Relaxed structures: In0.3125Ga0.6875P/AlAs0.9375P0.0625 on GaAs(001)

Each layer is strained to the substrate's lattice, and an alloy is one quasirandom cell.

A superlattice of the two layers (Al24As23Ga15In9P25), relaxed in r2SCAN:
96
Lattice="7.9917 0 0 0 7.9917 0 0 0 33.4877" pbc="T T T"
In 0.027 4.006 0.715
Ga 3.967 4.018 0.744
In 0.033 7.979 0.711
In 3.965 7.978 0.719
P 5.903 4.086 2.096
P 2.083 3.991 2.21
P 5.998 7.899 2.177
P 1.997 0.007 2.293
In 5.981 2.015 3.545
Ga 5.979 5.977 3.507
Ga 2.015 2.012 3.58
Ga 2.011 5.981 3.554
P 7.968 5.976 4.838
P 4.018 5.991 4.856
P 0.087 2.006 4.957
P 3.91 1.997 4.98
Ga 3.998 4.031 6.209
Ga 7.989 4.027 6.208
Ga 3.998 7.953 6.212
Ga 7.988 7.952 6.212
P 5.992 3.996 7.529
P 1.999 4.1 7.471
P 2.01 7.885 7.496
P 5.977 0 7.554
In 2.017 2.012 8.883
Ga 5.974 2.017 8.882
Ga 2.012 5.976 8.864
Ga 5.979 5.977 8.864
P 0.01 5.992 10.121
P 7.889 1.995 10.24
P 3.984 5.905 10.205
P 4.096 2.099 10.327
In 0.002 4.035 11.697
Ga 4.002 4.044 11.688
In 0.003 7.949 11.7
In 3.999 7.958 11.69
P 2.099 4.002 13.136
P 5.896 4.119 13.097
P 2.006 0.003 13.232
P 5.993 7.876 13.197
Ga 2.027 2.022 14.502
In 5.976 2.027 14.511
Ga 2.021 5.978 14.502
Ga 5.974 5.973 14.546
P 0.014 5.969 15.827
P 0.107 2.02 15.894
P 3.896 2.004 15.944
P 3.985 5.989 15.875
Al 0.028 7.978 17.146
Al 0.029 4.009 17.186
Al 3.971 4.011 17.207
Al 3.972 7.978 17.195
As 6.009 0.002 18.554
As 1.993 4.012 18.63
As 6.002 3.994 18.572
As 1.986 7.975 18.61
Al 1.99 1.993 20.006
Al 6.003 1.994 19.985
Al 1.994 5.998 20.032
Al 6 5.997 19.978
As 4.002 1.995 21.398
As 7.987 1.996 21.425
As 4.011 5.995 21.407
As 7.979 5.994 21.417
Al 4.001 0.001 22.813
Al 4.001 3.994 22.814
Al 7.987 4.004 22.832
Al 7.987 7.983 22.831
As 2.004 4.005 24.232
As 5.988 4.004 24.239
As 2.005 7.981 24.226
As 5.986 7.982 24.234
Al 1.997 1.994 25.623
Al 5.994 1.994 25.625
Al 2.037 5.997 25.661
Al 5.954 5.997 25.663
As 3.997 1.994 27.02
As 7.99 1.985 27.036
P 3.996 5.997 27.021
As 7.991 6.005 27.039
Al 3.999 4.036 28.376
Al 7.987 3.995 28.426
Al 3.999 7.951 28.389
Al 7.987 0 28.472
As 2.033 0.002 29.839
As 2.013 3.994 29.795
As 5.976 4.001 29.814
As 5.956 7.986 29.858
Al 2.032 2.019 31.237
Al 5.956 2.018 31.249
Al 2.019 5.973 31.214
Al 5.966 5.973 31.256
As 0.004 1.999 32.575
As 0.018 5.991 32.561
As 3.988 2.101 32.706
As 3.968 5.896 32.671
